Relaxed structures from a DFT study of an adlayer of SiF on Si/Ti-terminated C54-TiSi2(131) (axes a < b < c)

They can include metastable forms and reference structures, such as a clean host or a free molecule. Learned potentials proposed many of the starting structures, and made any amorphous part.

A slab (F8Si56Ti24), relaxed in rev-vdW-DF2 with the first 36 atoms held:
88
Lattice="11.2998 0 0 -0.3276 9.7828 0 0 0 25" pbc="T T F"
Ti 2.534 0.134 6.02
Si -0.004 1.211 6
Si 8.731 2.317 6.04
Ti 6.192 3.394 6.02
Si 3.653 4.472 6
Si 1.088 5.578 6.04
Ti 9.849 6.655 6.02
Si 7.311 7.733 6
Si 4.746 8.839 6.04
Si 6.667 0.95 6.575
Si 4.103 2.057 6.615
Ti 1.564 3.134 6.596
Si 10.325 4.211 6.575
Si 7.76 5.317 6.615
Ti 5.221 6.395 6.596
Si 2.682 7.472 6.575
Si 0.117 8.578 6.615
Ti 8.879 9.656 6.596
Si 4.083 0.167 8.302
Si 1.518 1.274 8.342
Ti 10.279 2.351 8.322
Si 7.74 3.428 8.302
Si 5.175 4.535 8.342
Ti 2.636 5.612 8.322
Si 0.098 6.689 8.302
Si 8.832 7.796 8.342
Ti 6.294 8.873 8.322
Si 8.189 1.013 8.918
Ti 5.651 2.09 8.898
Si 3.112 3.168 8.878
Si 0.547 4.274 8.918
Ti 9.308 5.351 8.898
Si 6.769 6.428 8.878
Si 4.204 7.535 8.918
Ti 1.666 8.612 8.898
Si 10.427 9.69 8.878
Si 5.614 0.202 10.59
Ti 3.029 1.319 10.622
Si 0.49 2.426 10.623
Ti 6.713 4.578 10.64
Si 4.175 5.662 10.626
Si 1.634 6.714 10.594
Ti 10.339 7.839 10.647
Si 7.813 8.898 10.608
Si 9.231 3.511 10.7
Si 0.923 0.032 11.239
Si 7.158 2.133 11.16
Si 10.832 5.381 11.221
Si 3.189 8.659 11.181
Ti 9.727 1.044 11.296
Si 4.585 3.278 11.259
Ti 2.082 4.305 11.347
Si 8.241 6.509 11.301
Ti 5.727 7.575 11.353
Si 4.613 1.195 12.605
Si 0.692 7.785 12.592
Ti 7.079 0.266 12.893
Si 8.261 4.579 12.947
Ti 3.155 6.812 12.918
Si 1.968 2.405 13.016
Ti 10.794 3.53 13.025
Si 5.758 5.672 13.033
Si 9.188 8.961 12.992
Si 0.03 1.035 13.457
Si 8.635 2.148 13.477
Ti 6.11 3.143 13.523
Si 3.757 4.331 13.465
Ti 9.907 6.609 13.471
Ti 2.196 9.72 13.52
Si 1.061 5.484 13.601
Si 7.278 7.586 13.703
Si 4.667 8.726 13.655
Si 3.71 2.27 14.815
Si -0.257 8.774 14.8
Si 5.694 0.93 15.046
Si 1.759 7.464 15.04
Si 10.579 5.005 15.296
Si 9.485 2.93 15.511
Si 8.206 6.205 15.486
Si 7.264 4.028 15.705
F 3.112 2.699 16.258
F 10.484 9.126 16.274
F 2.28 7.221 16.541
F 6.123 0.628 16.569
F 10.102 2.024 16.687
F 0.026 5.236 16.712
F 8.378 7.044 16.857
F 6.73 3.817 17.223

A slab (F8Si56Ti24), relaxed in rev-vdW-DF2 with the first 36 atoms held:
88
Lattice="11.2998 0 0 -0.3276 9.7828 0 0 0 25" pbc="T T F"
Ti 2.534 0.134 6.02
Si -0.004 1.211 6
Si 8.731 2.317 6.04
Ti 6.192 3.394 6.02
Si 3.653 4.472 6
Si 1.088 5.578 6.04
Ti 9.849 6.655 6.02
Si 7.311 7.733 6
Si 4.746 8.839 6.04
Si 6.667 0.95 6.575
Si 4.103 2.057 6.615
Ti 1.564 3.134 6.596
Si 10.325 4.211 6.575
Si 7.76 5.317 6.615
Ti 5.221 6.395 6.596
Si 2.682 7.472 6.575
Si 0.117 8.578 6.615
Ti 8.879 9.656 6.596
Si 4.083 0.167 8.302
Si 1.518 1.274 8.342
Ti 10.279 2.351 8.322
Si 7.74 3.428 8.302
Si 5.175 4.535 8.342
Ti 2.636 5.612 8.322
Si 0.098 6.689 8.302
Si 8.832 7.796 8.342
Ti 6.294 8.873 8.322
Si 8.189 1.013 8.918
Ti 5.651 2.09 8.898
Si 3.112 3.168 8.878
Si 0.547 4.274 8.918
Ti 9.308 5.351 8.898
Si 6.769 6.428 8.878
Si 4.204 7.535 8.918
Ti 1.666 8.612 8.898
Si 10.427 9.69 8.878
Ti 3.053 1.323 10.643
Si 0.534 2.391 10.611
Si 9.284 3.478 10.619
Si 4.161 5.635 10.594
Si 1.641 6.719 10.583
Ti 10.353 7.847 10.644
Si 7.814 8.923 10.609
Si 5.589 0.267 10.691
Ti 6.7 4.589 10.713
Si 3.187 8.67 11.143
Ti 9.738 1.05 11.242
Si 7.206 2.132 11.206
Si 10.848 5.402 11.179
Si 0.942 0.015 11.257
Si 4.592 3.244 11.287
Ti 2.07 4.3 11.321
Si 8.246 6.531 11.295
Ti 5.726 7.584 11.268
Si 0.682 7.719 12.658
Si 4.608 1.317 12.943
Ti 10.856 3.523 12.883
Si 8.483 4.445 12.877
Ti 3.133 6.818 12.859
Ti 7.13 0.292 12.991
Si 2.076 2.406 13.025
Si 5.502 5.733 12.994
Si 9.265 9.005 12.963
Ti 6.215 3.349 13.412
Ti 9.805 6.582 13.448
Si 7.319 7.622 13.422
Si 0.02 1.105 13.471
Si 4.658 8.704 13.477
Ti 2.128 9.668 13.527
Si 8.814 2.127 13.563
Si 1.077 5.476 13.588
Si 3.595 4.35 13.667
Si 7.362 5.539 14.648
Si -0.21 8.758 14.753
Si 1.987 7.523 15.175
Si 7.033 1.835 15.254
Si 4.577 2.932 15.423
Si -0.159 6.253 15.518
Si 5.586 9.526 15.48
Si 3.652 0.76 15.7
F 10.544 9.22 16.212
F 7.381 5.596 16.25
F 2.843 7.363 16.539
F 6.22 8.554 16.601
F 7.799 2.076 16.657
F 4.734 3.82 16.768
F -0.119 5.564 16.968
F 3.133 0.57 17.226

A slab (F8Si56Ti24), relaxed in rev-vdW-DF2 with the first 36 atoms held:
88
Lattice="11.2998 0 0 -0.3276 9.7828 0 0 0 25" pbc="T T F"
Ti 2.534 0.134 6.02
Si -0.004 1.211 6
Si 8.731 2.317 6.04
Ti 6.192 3.394 6.02
Si 3.653 4.472 6
Si 1.088 5.578 6.04
Ti 9.849 6.655 6.02
Si 7.311 7.733 6
Si 4.746 8.839 6.04
Si 6.667 0.95 6.575
Si 4.103 2.057 6.615
Ti 1.564 3.134 6.596
Si 10.325 4.211 6.575
Si 7.76 5.317 6.615
Ti 5.221 6.395 6.596
Si 2.682 7.472 6.575
Si 0.117 8.578 6.615
Ti 8.879 9.656 6.596
Si 4.083 0.167 8.302
Si 1.518 1.274 8.342
Ti 10.279 2.351 8.322
Si 7.74 3.428 8.302
Si 5.175 4.535 8.342
Ti 2.636 5.612 8.322
Si 0.098 6.689 8.302
Si 8.832 7.796 8.342
Ti 6.294 8.873 8.322
Si 8.189 1.013 8.918
Ti 5.651 2.09 8.898
Si 3.112 3.168 8.878
Si 0.547 4.274 8.918
Ti 9.308 5.351 8.898
Si 6.769 6.428 8.878
Si 4.204 7.535 8.918
Ti 1.666 8.612 8.898
Si 10.427 9.69 8.878
Ti 3.064 1.303 10.617
Si 0.51 2.413 10.6
Si 9.272 3.475 10.622
Si 4.156 5.642 10.611
Si 1.629 6.727 10.597
Ti 10.343 7.84 10.616
Si 7.816 8.919 10.597
Si 5.6 0.257 10.686
Ti 6.699 4.604 10.751
Si 3.196 8.649 11.144
Si 0.932 0.023 11.19
Ti 9.733 1.042 11.24
Si 7.199 2.138 11.23
Si 10.839 5.385 11.172
Si 4.574 3.244 11.289
Ti 2.058 4.318 11.334
Si 8.265 6.53 11.3
Ti 5.741 7.579 11.252
Si 0.637 7.8 12.583
Si 4.615 1.283 12.917
Si 2.043 2.297 12.885
Si 8.492 4.454 12.935
Ti 3.074 6.827 12.898
Si 9.275 8.978 12.941
Ti 7.135 0.266 12.984
Ti 10.901 3.54 12.969
Si 5.453 5.797 13.035
Ti 6.165 3.358 13.447
Si 7.324 7.586 13.419
Si -0.009 1.057 13.473
Si 8.825 2.123 13.533
Ti 9.84 6.588 13.462
Si 4.665 8.666 13.476
Ti 2.133 9.671 13.503
Si 3.653 4.288 13.615
Si 0.925 5.617 13.681
Si 7.256 5.484 14.666
Si -0.282 8.761 14.797
Si 1.675 3.595 14.853
Si 1.798 7.562 15.075
Si 7.118 1.776 15.234
Si 4.731 2.853 15.478
Si 5.615 9.505 15.468
Si 3.686 0.717 15.699
F 7.514 5.639 16.245
F 10.412 9.219 16.231
F 1.389 3.208 16.387
F 7.904 2.035 16.625
F 2.25 7.254 16.592
F 6.226 8.515 16.588
F 4.788 3.76 16.817
F 3.192 0.494 17.227

A slab (F10Si58Ti24), relaxed in rev-vdW-DF2 with the first 36 atoms held:
92
Lattice="11.2998 0 0 -0.3276 9.7828 0 0 0 25" pbc="T T F"
Ti 2.534 0.134 6.02
Si -0.004 1.211 6
Si 8.731 2.317 6.04
Ti 6.192 3.394 6.02
Si 3.653 4.472 6
Si 1.088 5.578 6.04
Ti 9.849 6.655 6.02
Si 7.311 7.733 6
Si 4.746 8.839 6.04
Si 6.667 0.95 6.575
Si 4.103 2.057 6.615
Ti 1.564 3.134 6.596
Si 10.325 4.211 6.575
Si 7.76 5.317 6.615
Ti 5.221 6.395 6.596
Si 2.682 7.472 6.575
Si 0.117 8.578 6.615
Ti 8.879 9.656 6.596
Si 4.083 0.167 8.302
Si 1.518 1.274 8.342
Ti 10.279 2.351 8.322
Si 7.74 3.428 8.302
Si 5.175 4.535 8.342
Ti 2.636 5.612 8.322
Si 0.098 6.689 8.302
Si 8.832 7.796 8.342
Ti 6.294 8.873 8.322
Si 8.189 1.013 8.918
Ti 5.651 2.09 8.898
Si 3.112 3.168 8.878
Si 0.547 4.274 8.918
Ti 9.308 5.351 8.898
Si 6.769 6.428 8.878
Si 4.204 7.535 8.918
Ti 1.666 8.612 8.898
Si 10.427 9.69 8.878
Si 5.596 0.209 10.622
Ti 3.043 1.313 10.647
Si 0.487 2.419 10.613
Si 4.168 5.651 10.601
Si 1.639 6.719 10.585
Ti 10.349 7.843 10.628
Si 7.824 8.892 10.589
Si 9.229 3.511 10.687
Ti 6.696 4.593 10.681
Si 0.925 0.029 11.227
Si 7.161 2.141 11.161
Si 10.829 5.386 11.203
Si 3.199 8.666 11.203
Ti 9.725 1.046 11.272
Si 4.578 3.255 11.263
Ti 2.062 4.303 11.311
Si 8.269 6.5 11.281
Ti 5.734 7.57 11.334
Si 0.699 7.787 12.582
Si 4.68 1.214 12.764
Ti 7.116 0.218 12.863
Ti 3.137 6.782 12.885
Si 1.959 2.425 13.02
Ti 10.77 3.513 12.993
Si 8.3 4.593 12.953
Si 5.679 5.702 13.028
Si 9.233 8.988 12.954
Si 8.605 2.149 13.41
Si 3.688 4.346 13.364
Si 0.019 1.048 13.463
Ti 6.12 3.236 13.508
Ti 9.906 6.614 13.463
Si 1.015 5.486 13.575
Si 7.387 7.585 13.627
Si 4.634 8.726 13.623
Ti 2.184 9.727 13.586
Si 3.651 2.398 14.84
Si -0.271 8.752 14.778
Si 1.779 7.462 15.028
Si 6.466 4.942 15.324
Si 10.448 4.902 15.293
Si 6.623 0.295 15.427
Si 9.699 2.686 15.482
Si 8.338 6.298 15.518
Si 4.22 0.235 15.688
Si 7.331 2.502 15.962
F 2.961 3.071 16.156
F 10.46 9.06 16.256
F 5.338 5.307 16.418
F 2.203 7.105 16.531
F 6.815 8.986 16.525
F 10.627 1.936 16.567
F -0.004 5.18 16.641
F 8.582 6.92 16.978
F 3.423 9.631 17.177
F 7.016 3.052 17.466

A slab (F10Si58Ti24), relaxed in rev-vdW-DF2 with the first 36 atoms held:
92
Lattice="11.2998 0 0 -0.3276 9.7828 0 0 0 25" pbc="T T F"
Ti 2.534 0.134 6.02
Si -0.004 1.211 6
Si 8.731 2.317 6.04
Ti 6.192 3.394 6.02
Si 3.653 4.472 6
Si 1.088 5.578 6.04
Ti 9.849 6.655 6.02
Si 7.311 7.733 6
Si 4.746 8.839 6.04
Si 6.667 0.95 6.575
Si 4.103 2.057 6.615
Ti 1.564 3.134 6.596
Si 10.325 4.211 6.575
Si 7.76 5.317 6.615
Ti 5.221 6.395 6.596
Si 2.682 7.472 6.575
Si 0.117 8.578 6.615
Ti 8.879 9.656 6.596
Si 4.083 0.167 8.302
Si 1.518 1.274 8.342
Ti 10.279 2.351 8.322
Si 7.74 3.428 8.302
Si 5.175 4.535 8.342
Ti 2.636 5.612 8.322
Si 0.098 6.689 8.302
Si 8.832 7.796 8.342
Ti 6.294 8.873 8.322
Si 8.189 1.013 8.918
Ti 5.651 2.09 8.898
Si 3.112 3.168 8.878
Si 0.547 4.274 8.918
Ti 9.308 5.351 8.898
Si 6.769 6.428 8.878
Si 4.204 7.535 8.918
Ti 1.666 8.612 8.898
Si 10.427 9.69 8.878
Si 5.585 0.187 10.612
Ti 3.04 1.319 10.63
Si 0.51 2.414 10.6
Si 4.164 5.668 10.605
Si 1.626 6.716 10.594
Ti 10.354 7.837 10.621
Si 7.799 8.923 10.619
Si 9.232 3.506 10.687
Ti 6.688 4.604 10.698
Si 7.126 2.116 11.118
Ti 9.758 1.032 11.237
Si 4.577 3.277 11.247
Si 10.834 5.384 11.214
Si 3.188 8.653 11.173
Si 0.628 9.778 11.18
Ti 2.083 4.306 11.307
Si 8.258 6.525 11.259
Ti 5.737 7.552 11.364
Si 4.628 1.236 12.629
Si 0.689 7.762 12.589
Si 8.209 4.689 12.94
Ti 3.127 6.783 12.89
Si 9.254 8.991 12.931
Ti 7.094 0.307 13.032
Si 1.936 2.401 12.958
Ti 10.763 3.568 13.046
Si 8.592 2.31 13.134
Si 5.609 5.686 13.09
Si 3.641 4.31 13.431
Si 0.036 0.985 13.458
Ti 9.881 6.587 13.528
Ti 2.184 9.728 13.495
Si 1.051 5.46 13.645
Si 7.364 7.69 13.568
Si 4.601 8.705 13.588
Ti 6.137 3.137 13.723
Si 3.625 2.302 14.82
Si -0.221 8.693 14.809
Si 5.409 0.733 15.113
Si 1.757 7.392 15.051
Si 10.27 2.225 15.212
Si 8.087 1.119 15.277
Si 9.815 4.679 15.343
Si 6.207 5.258 15.367
Si 8.148 6.582 15.52
Si 7.765 3.451 15.952
F 3.016 2.715 16.259
F 10.56 9.121 16.28
F 5.027 5.566 16.423
F 11.028 2.126 16.629
F 2.266 7.151 16.554
F 5.427 0.335 16.676
F 8.16 0.267 16.651
F 10.719 4.997 16.654
F 8.313 7.292 16.947
F 7.493 3.425 17.547

A slab (F10Si58Ti24), relaxed in rev-vdW-DF2 with the first 36 atoms held:
92
Lattice="11.2998 0 0 -0.3276 9.7828 0 0 0 25" pbc="T T F"
Ti 2.534 0.134 6.02
Si -0.004 1.211 6
Si 8.731 2.317 6.04
Ti 6.192 3.394 6.02
Si 3.653 4.472 6
Si 1.088 5.578 6.04
Ti 9.849 6.655 6.02
Si 7.311 7.733 6
Si 4.746 8.839 6.04
Si 6.667 0.95 6.575
Si 4.103 2.057 6.615
Ti 1.564 3.134 6.596
Si 10.325 4.211 6.575
Si 7.76 5.317 6.615
Ti 5.221 6.395 6.596
Si 2.682 7.472 6.575
Si 0.117 8.578 6.615
Ti 8.879 9.656 6.596
Si 4.083 0.167 8.302
Si 1.518 1.274 8.342
Ti 10.279 2.351 8.322
Si 7.74 3.428 8.302
Si 5.175 4.535 8.342
Ti 2.636 5.612 8.322
Si 0.098 6.689 8.302
Si 8.832 7.796 8.342
Ti 6.294 8.873 8.322
Si 8.189 1.013 8.918
Ti 5.651 2.09 8.898
Si 3.112 3.168 8.878
Si 0.547 4.274 8.918
Ti 9.308 5.351 8.898
Si 6.769 6.428 8.878
Si 4.204 7.535 8.918
Ti 1.666 8.612 8.898
Si 10.427 9.69 8.878
Ti 3.052 1.325 10.636
Si 0.507 2.396 10.618
Si 9.273 3.452 10.6
Si 4.171 5.64 10.584
Si 1.633 6.721 10.588
Si 7.816 8.931 10.615
Si 5.583 0.264 10.693
Ti 6.698 4.588 10.667
Ti 10.347 7.842 10.653
Si 3.183 8.668 11.134
Si 7.177 2.135 11.221
Ti 2.086 4.293 11.239
Si 10.846 5.38 11.191
Si 0.932 0.016 11.26
Ti 9.723 1.03 11.288
Si 4.59 3.255 11.289
Si 8.246 6.541 11.296
Ti 5.737 7.581 11.261
Si 8.391 4.456 12.72
Si 0.689 7.757 12.661
Ti 3.123 6.826 12.848
Si 4.606 1.323 12.935
Si 5.494 5.717 12.947
Ti 7.13 0.284 12.992
Si 2.086 2.441 12.994
Ti 10.813 3.52 13.007
Si 9.271 8.99 13.039
Si 0.052 1.091 13.439
Ti 6.205 3.36 13.442
Si 1.114 5.448 13.431
Si 7.306 7.598 13.418
Si 4.658 8.681 13.463
Ti 2.116 9.711 13.504
Si 8.734 2.18 13.6
Ti 9.832 6.525 13.595
Si 3.558 4.368 13.69
Si 7.309 5.559 14.697
Si -0.153 8.796 14.778
Si 9.799 4.562 15.211
Si 2.185 7.665 15.205
Si 6.98 1.779 15.27
Si 0.777 4.032 15.336
Si 4.588 2.936 15.445
Si 5.544 9.473 15.471
Si 3.649 0.769 15.696
Si 0.189 6.337 15.827
F 6.91 5.82 16.233
F 10.633 9.304 16.23
F 1.459 3.04 16.413
F 9.104 4.049 16.572
F 3.077 7.602 16.561
F 6.205 8.563 16.618
F 7.639 1.86 16.74
F 4.688 3.81 16.8
F 3.118 0.598 17.216
F 11.064 6.651 17.353

A slab (F12Si60Ti24), relaxed in rev-vdW-DF2 with the first 36 atoms held:
96
Lattice="11.2998 0 0 -0.3276 9.7828 0 0 0 25" pbc="T T F"
Ti 2.534 0.134 6.02
Si -0.004 1.211 6
Si 8.731 2.317 6.04
Ti 6.192 3.394 6.02
Si 3.653 4.472 6
Si 1.088 5.578 6.04
Ti 9.849 6.655 6.02
Si 7.311 7.733 6
Si 4.746 8.839 6.04
Si 6.667 0.95 6.575
Si 4.103 2.057 6.615
Ti 1.564 3.134 6.596
Si 10.325 4.211 6.575
Si 7.76 5.317 6.615
Ti 5.221 6.395 6.596
Si 2.682 7.472 6.575
Si 0.117 8.578 6.615
Ti 8.879 9.656 6.596
Si 4.083 0.167 8.302
Si 1.518 1.274 8.342
Ti 10.279 2.351 8.322
Si 7.74 3.428 8.302
Si 5.175 4.535 8.342
Ti 2.636 5.612 8.322
Si 0.098 6.689 8.302
Si 8.832 7.796 8.342
Ti 6.294 8.873 8.322
Si 8.189 1.013 8.918
Ti 5.651 2.09 8.898
Si 3.112 3.168 8.878
Si 0.547 4.274 8.918
Ti 9.308 5.351 8.898
Si 6.769 6.428 8.878
Si 4.204 7.535 8.918
Ti 1.666 8.612 8.898
Si 10.427 9.69 8.878
Ti 3.071 1.318 10.627
Si 0.521 2.395 10.649
Si 9.276 3.455 10.594
Ti 6.705 4.588 10.643
Si 4.172 5.643 10.585
Si 7.808 8.939 10.598
Si 5.581 0.259 10.681
Si 1.596 6.755 10.652
Ti 10.352 7.846 10.674
Si 3.199 8.649 11.125
Si 7.18 2.135 11.212
Si 10.846 5.363 11.236
Si 8.232 6.549 11.238
Ti 5.744 7.581 11.232
Si 0.662 9.747 11.163
Ti 9.731 1.028 11.285
Si 4.599 3.26 11.262
Ti 2.09 4.307 11.261
Si 8.363 4.497 12.659
Ti 3.098 6.823 12.84
Si 0.594 7.814 12.8
Si 4.637 1.319 12.895
Si 2.111 2.382 12.907
Ti 7.117 0.256 12.984
Si 5.515 5.776 12.958
Si 9.226 8.99 13.005
Ti 10.817 3.49 13.14
Si 0.09 0.936 13.36
Ti 6.186 3.391 13.433
Si 7.283 7.562 13.391
Si 4.66 8.665 13.43
Si 8.627 2.232 13.491
Si 1.092 5.466 13.542
Ti 2.187 9.71 13.529
Si 3.633 4.342 13.576
Ti 9.765 6.478 13.613
Si 7.32 5.508 14.744
Si 2.134 7.431 15.139
Si 6.977 1.777 15.244
Si 1.772 3.83 15.222
Si 9.686 4.596 15.203
Si 9.861 8.752 15.243
Si 5.595 9.45 15.428
Si 0.071 2.187 15.457
Si 4.684 3.035 15.465
Si 0.708 9.724 15.623
Si 3.809 0.851 15.692
Si -0.109 6.822 15.715
F 6.857 5.908 16.235
F 8.697 8.975 16.335
F 3.066 7.407 16.463
F 7.672 2.009 16.677
F 1.736 4.612 16.653
F 6.051 8.552 16.669
F 10.441 2.033 16.768
F 4.795 3.886 16.828
F 9.444 4.375 16.774
F 0.844 9.557 17.229
F 3.554 0.7 17.288
F 10.99 6.622 17.298

A slab (F12Si60Ti24), relaxed in rev-vdW-DF2 with the first 36 atoms held:
96
Lattice="11.2998 0 0 -0.3276 9.7828 0 0 0 25" pbc="T T F"
Ti 2.534 0.134 6.02
Si -0.004 1.211 6
Si 8.731 2.317 6.04
Ti 6.192 3.394 6.02
Si 3.653 4.472 6
Si 1.088 5.578 6.04
Ti 9.849 6.655 6.02
Si 7.311 7.733 6
Si 4.746 8.839 6.04
Si 6.667 0.95 6.575
Si 4.103 2.057 6.615
Ti 1.564 3.134 6.596
Si 10.325 4.211 6.575
Si 7.76 5.317 6.615
Ti 5.221 6.395 6.596
Si 2.682 7.472 6.575
Si 0.117 8.578 6.615
Ti 8.879 9.656 6.596
Si 4.083 0.167 8.302
Si 1.518 1.274 8.342
Ti 10.279 2.351 8.322
Si 7.74 3.428 8.302
Si 5.175 4.535 8.342
Ti 2.636 5.612 8.322
Si 0.098 6.689 8.302
Si 8.832 7.796 8.342
Ti 6.294 8.873 8.322
Si 8.189 1.013 8.918
Ti 5.651 2.09 8.898
Si 3.112 3.168 8.878
Si 0.547 4.274 8.918
Ti 9.308 5.351 8.898
Si 6.769 6.428 8.878
Si 4.204 7.535 8.918
Ti 1.666 8.612 8.898
Si 10.427 9.69 8.878
Ti 3.075 1.308 10.622
Si 0.543 2.37 10.609
Si 9.282 3.462 10.607
Si 4.16 5.638 10.583
Si 7.817 8.939 10.6
Si 5.583 0.259 10.677
Ti 6.701 4.591 10.673
Si 1.594 6.753 10.652
Ti 10.353 7.864 10.686
Si 3.203 8.635 11.125
Si 7.189 2.134 11.191
Si 10.848 5.397 11.195
Ti 5.737 7.583 11.208
Si 0.679 9.744 11.21
Ti 9.745 1.036 11.297
Si 4.596 3.251 11.261
Ti 2.074 4.309 11.28
Si 8.249 6.541 11.262
Si 8.396 4.492 12.78
Si 0.624 7.806 12.842
Si 4.642 1.325 12.899
Si 2.11 2.394 12.918
Ti 10.794 3.467 12.922
Si 5.483 5.766 12.946
Ti 3.095 6.797 12.856
Ti 7.126 0.249 12.96
Si 9.286 8.999 13.025
Ti 6.194 3.379 13.408
Si 7.294 7.589 13.351
Si 4.672 8.655 13.399
Si 0.167 1.03 13.542
Si 8.647 2.199 13.451
Si 1.056 5.392 13.547
Ti 2.217 9.714 13.536
Ti 9.799 6.481 13.552
Si 3.619 4.316 13.677
Si 7.262 5.574 14.665
Si 7.035 1.747 15.212
Si 10.174 4.604 15.238
Si 2.228 7.429 15.188
Si 9.905 8.485 15.26
Si 0.056 2.539 15.42
Si 5.594 9.446 15.395
Si 4.796 3.023 15.499
Si 1.797 4.079 15.492
Si 0.693 9.498 15.544
Si 3.823 0.885 15.7
Si 0.049 6.566 15.858
F 6.944 5.896 16.201
F 8.762 8.825 16.341
F 9.034 4.264 16.355
F 3.16 7.497 16.514
F 6.077 8.539 16.619
F 7.698 1.88 16.67
F 10.518 1.932 16.66
F 5.016 3.826 16.874
F 2.316 4.619 16.924
F 1.119 0.064 17.114
F 3.583 0.68 17.291
F 11.061 6.742 17.442

A slab (F12Si60Ti24), relaxed in rev-vdW-DF2 with the first 36 atoms held:
96
Lattice="11.2998 0 0 -0.3276 9.7828 0 0 0 25" pbc="T T F"
Ti 2.534 0.134 6.02
Si -0.004 1.211 6
Si 8.731 2.317 6.04
Ti 6.192 3.394 6.02
Si 3.653 4.472 6
Si 1.088 5.578 6.04
Ti 9.849 6.655 6.02
Si 7.311 7.733 6
Si 4.746 8.839 6.04
Si 6.667 0.95 6.575
Si 4.103 2.057 6.615
Ti 1.564 3.134 6.596
Si 10.325 4.211 6.575
Si 7.76 5.317 6.615
Ti 5.221 6.395 6.596
Si 2.682 7.472 6.575
Si 0.117 8.578 6.615
Ti 8.879 9.656 6.596
Si 4.083 0.167 8.302
Si 1.518 1.274 8.342
Ti 10.279 2.351 8.322
Si 7.74 3.428 8.302
Si 5.175 4.535 8.342
Ti 2.636 5.612 8.322
Si 0.098 6.689 8.302
Si 8.832 7.796 8.342
Ti 6.294 8.873 8.322
Si 8.189 1.013 8.918
Ti 5.651 2.09 8.898
Si 3.112 3.168 8.878
Si 0.547 4.274 8.918
Ti 9.308 5.351 8.898
Si 6.769 6.428 8.878
Si 4.204 7.535 8.918
Ti 1.666 8.612 8.898
Si 10.427 9.69 8.878
Ti 3.07 1.318 10.627
Si 0.522 2.394 10.649
Si 9.276 3.455 10.594
Ti 6.704 4.588 10.643
Si 4.171 5.644 10.585
Si 7.808 8.939 10.599
Si 5.581 0.259 10.681
Si 1.596 6.755 10.652
Ti 10.351 7.846 10.674
Si 3.198 8.649 11.126
Si 7.178 2.135 11.212
Si 10.847 5.364 11.235
Si 8.232 6.549 11.238
Ti 5.743 7.582 11.232
Si 0.662 9.745 11.162
Ti 9.73 1.029 11.288
Si 4.599 3.26 11.261
Ti 2.09 4.308 11.262
Si 8.362 4.496 12.657
Ti 3.097 6.823 12.841
Si 0.593 7.814 12.801
Si 4.638 1.319 12.895
Si 2.112 2.384 12.909
Ti 7.116 0.257 12.985
Si 5.516 5.777 12.957
Si 9.228 8.991 13.011
Ti 10.818 3.49 13.137
Si 0.093 0.941 13.354
Ti 6.184 3.392 13.432
Si 7.283 7.562 13.391
Si 4.66 8.665 13.432
Si 8.625 2.234 13.491
Si 1.093 5.465 13.544
Ti 2.186 9.711 13.528
Si 3.634 4.344 13.576
Ti 9.765 6.475 13.614
Si 7.322 5.511 14.744
Si 2.133 7.429 15.139
Si 6.975 1.778 15.242
Si 1.776 3.829 15.227
Si 9.684 4.589 15.199
Si 9.858 8.749 15.248
Si 5.589 9.453 15.43
Si 0.078 2.186 15.455
Si 4.684 3.037 15.467
Si 0.706 9.717 15.62
Si 3.803 0.856 15.694
Si -0.111 6.819 15.715
F 6.862 5.903 16.238
F 8.699 8.966 16.347
F 3.063 7.408 16.465
F 7.672 2.005 16.676
F 1.739 4.614 16.655
F 6.049 8.553 16.668
F 10.451 2.03 16.767
F 4.802 3.886 16.83
F 9.445 4.363 16.769
F 0.844 9.552 17.226
F 3.547 0.713 17.29
F 10.987 6.61 17.296
